Relaxed point defects in Zr5As4 (P63/mcm)

Each is one defect in a periodic cell, named by the atoms that it adds and removes. Nearby atoms may have rearranged, and its site needn't be the most stable one. Unless it was free, the lattice is the bulk crystal's, which may come from another functional.

One interstitial O atom (As24OZr30), relaxed in r2SCAN with the lattice free:
55
Lattice="8.2982 -0.0506 5.873 -4.1063 7.1124 5.7481 -4.1053 -7.2117 5.873" pbc="T T T"
As 0.075 -0.024 2.81
Zr -2.23 0.008 4.201
As -1.575 -2.846 4.315
Zr 1.185 -2.02 4.286
Zr 1.175 1.94 4.309
As -1.594 2.767 4.308
Zr -2.967 5.157 4.341
As 3.283 -0.051 4.39
Zr 6.036 -0.069 4.432
Zr -2.934 -5.224 4.453
As 0.053 -0.035 5.681
Zr 0.06 4.668 5.818
Zr 4.249 2.245 5.91
As -3.234 0.168 6.865
Zr -1.167 -1.883 7.13
Zr 2.265 -0.069 7.229
As -2.436 4.249 7.23
As -2.427 -4.375 7.312
As 1.608 -2.873 7.326
As 5.055 -0.115 7.298
Zr -1.056 1.824 7.261
As 1.67 2.711 7.344
Zr -4.129 -2.506 8.747
O -2.397 -1.506 8.747
As 0.073 -0.08 8.747
Zr -4.056 2.277 8.676
Zr 4.193 2.299 8.747
Zr 0.058 4.66 8.724
Zr 0.049 -4.834 8.819
Zr 4.17 -2.463 8.771
Zr 1.157 -2.009 10.233
As -4.896 -0.097 10.183
As 3.288 -0.092 10.151
As -1.578 2.646 10.169
As 2.534 4.253 10.196
As 2.568 -4.417 10.265
Zr 1.178 1.813 10.266
Zr -2.109 -0.252 10.365
As -1.366 -3.067 10.629
As -8.183 -0.104 11.621
Zr -4.049 2.282 11.621
Zr 4.174 2.375 11.584
Zr 0.034 4.639 11.621
Zr 4.178 -2.465 11.677
As 0.102 -0.12 11.814
Zr -5.886 -0.112 13.042
As 1.703 2.686 13.104
Zr 3.064 5.079 13.063
Zr 3.088 -5.331 13.153
As 1.705 -2.946 13.187
As -3.147 -0.124 13.18
Zr 2.373 -0.135 13.186
Zr -1.051 1.853 13.209
Zr -1.003 -2.118 13.293
As 0.122 -0.106 14.685
